Relaxed surfaces of Sc2PAs (P63/mmc)

Miller indices refer to the conventional cell with roughly a = 3.8 Å, c = 12.7 Å. A slab's termination, or an adsorbate's site, needn't be the most stable one. Unless it was free, the lattice is the bulk crystal's, which may come from another functional.

A (10-10) slab (6 As, 6 P and 12 Sc atoms), relaxed in RPBE:
24
Lattice="3.8384 0 0 0 12.8482 0 0 0 25.9805" pbc="T T F"
As 1.919 3.212 7.626
Sc 0 1.596 8.69
Sc 0 4.828 8.69
P 1.919 0.004 9.656
P 1.919 6.42 9.656
Sc 0 7.806 10.807
Sc 0 11.466 10.807
As 0 3.212 10.936
As 1.919 9.636 11.629
Sc 1.919 1.517 11.906
Sc 1.919 4.907 11.906
P 0 0 12.99
P 0 6.424 12.99
Sc 1.919 7.941 14.074
Sc 1.919 11.331 14.074
As 1.919 3.212 14.351
As 0 9.636 15.044
Sc 0 1.382 15.173
Sc 0 5.042 15.173
P 1.919 6.428 16.324
P 1.919 12.844 16.324
Sc 0 8.021 17.29
Sc 0 11.252 17.29
As 1.919 9.636 18.354

A (10-10) slab with O added as an adsorbate (12 As, 1 O, 12 P and 24 Sc atoms), relaxed in RPBE with the first 26 atoms held:
49
Lattice="7.6768 0 0 0 12.8482 0 0 0 25.9805" pbc="T T F"
As 1.919 3.212 6.376
As 5.758 3.212 6.376
Sc 0 1.596 7.44
Sc 3.838 1.596 7.44
Sc 0 4.828 7.44
Sc 3.838 4.828 7.44
P 1.919 0.004 8.406
P 5.758 0.004 8.406
P 1.919 6.42 8.406
P 5.758 6.42 8.406
Sc 0 7.806 9.557
Sc 3.838 7.806 9.557
Sc 0 11.466 9.557
Sc 3.838 11.466 9.557
As 0 3.212 9.686
As 3.838 3.212 9.686
As 1.919 9.636 10.379
As 5.758 9.636 10.379
Sc 1.919 1.517 10.656
Sc 5.758 1.517 10.656
Sc 1.919 4.907 10.656
Sc 5.758 4.907 10.656
P 0 0 11.74
P 3.838 0 11.74
P 0 6.424 11.74
P 3.838 6.424 11.74
Sc 1.898 7.916 12.837
Sc 5.779 7.916 12.837
Sc 1.898 11.356 12.837
Sc 5.779 11.356 12.837
As 2.031 3.212 12.898
As 5.646 3.212 12.898
As 0 9.636 13.825
As 3.838 9.636 13.8
Sc 3.838 1.371 13.925
Sc 3.838 5.053 13.925
Sc 0 1.66 14.252
Sc 0 4.764 14.252
P 1.943 6.45 15.09
P 5.734 6.45 15.09
P 1.943 12.822 15.09
P 5.734 12.822 15.09
O 0 3.212 15.354
Sc 3.838 8.008 16.044
Sc 3.838 11.265 16.044
Sc 0 7.999 16.054
Sc 0 11.274 16.054
As 1.911 9.636 17.144
As 5.766 9.636 17.144

A (10-10) slab with O added as an adsorbate (12 As, 1 O, 12 P and 24 Sc atoms), relaxed in RPBE with the first 26 atoms held:
49
Lattice="7.6768 0 0 0 12.8482 0 0 0 25.9805" pbc="T T F"
As 1.919 3.212 6.376
As 5.758 3.212 6.376
Sc 0 1.596 7.44
Sc 3.838 1.596 7.44
Sc 0 4.828 7.44
Sc 3.838 4.828 7.44
P 1.919 0.004 8.406
P 5.758 0.004 8.406
P 1.919 6.42 8.406
P 5.758 6.42 8.406
Sc 0 7.806 9.557
Sc 3.838 7.806 9.557
Sc 0 11.466 9.557
Sc 3.838 11.466 9.557
As 0 3.212 9.686
As 3.838 3.212 9.686
As 1.919 9.636 10.379
As 5.758 9.636 10.379
Sc 1.919 1.517 10.656
Sc 5.758 1.517 10.656
Sc 1.919 4.907 10.656
Sc 5.758 4.907 10.656
P 0 0 11.74
P 3.838 0 11.74
P 0 6.424 11.74
P 3.838 6.424 11.74
Sc 1.924 7.939 12.829
Sc 5.772 7.948 12.826
Sc 1.924 11.334 12.828
Sc 5.772 11.324 12.826
As 5.624 3.212 12.949
As 2.194 3.213 13.065
As 0.012 9.636 13.811
As 3.854 9.636 13.801
Sc 3.93 1.291 13.969
Sc 7.647 1.422 13.986
Sc 7.647 5.002 13.986
Sc 3.93 5.133 13.97
O 0.765 3.212 14.447
P 1.945 6.455 15.063
P 5.794 6.453 15.133
P 1.945 12.817 15.062
P 5.794 12.819 15.133
Sc 0.047 8.031 16.07
Sc 3.852 8.038 16.065
Sc 0.047 11.242 16.07
Sc 3.852 11.234 16.064
As 5.786 9.636 17.114
As 1.947 9.636 17.161

A (10-10) slab (12 As, 12 P and 24 Sc atoms), relaxed in RPBE with the first 26 atoms held:
48
Lattice="7.6768 0 0 0 12.8482 0 0 0 25.9805" pbc="T T F"
As 1.919 3.212 6.376
As 5.758 3.212 6.376
Sc 0 1.596 7.44
Sc 3.838 1.596 7.44
Sc 0 4.828 7.44
Sc 3.838 4.828 7.44
P 1.919 0.004 8.406
P 5.758 0.004 8.406
P 1.919 6.42 8.406
P 5.758 6.42 8.406
Sc 0 7.806 9.557
Sc 3.838 7.806 9.557
Sc 0 11.466 9.557
Sc 3.838 11.466 9.557
As 0 3.212 9.686
As 3.838 3.212 9.686
As 1.919 9.636 10.379
As 5.758 9.636 10.379
Sc 1.919 1.517 10.656
Sc 5.758 1.517 10.656
Sc 1.919 4.907 10.656
Sc 5.758 4.907 10.656
P 0 0 11.74
P 3.838 0 11.74
P 0 6.424 11.74
P 3.838 6.424 11.74
Sc 1.919 7.942 12.82
Sc 5.758 7.942 12.82
Sc 1.919 11.33 12.82
Sc 5.758 11.33 12.82
As 1.92 3.212 13.099
As 5.757 3.212 13.099
As 0 9.636 13.796
As 3.838 9.636 13.795
Sc 0 1.381 13.925
Sc 3.838 1.383 13.927
Sc 0 5.043 13.925
Sc 3.838 5.041 13.927
P 1.919 6.427 15.073
P 5.758 6.427 15.073
P 1.919 12.845 15.073
P 5.758 12.845 15.073
Sc 0 8.02 16.039
Sc 3.838 8.02 16.038
Sc 0 11.252 16.039
Sc 3.838 11.252 16.038
As 1.919 9.636 17.105
As 5.758 9.636 17.105
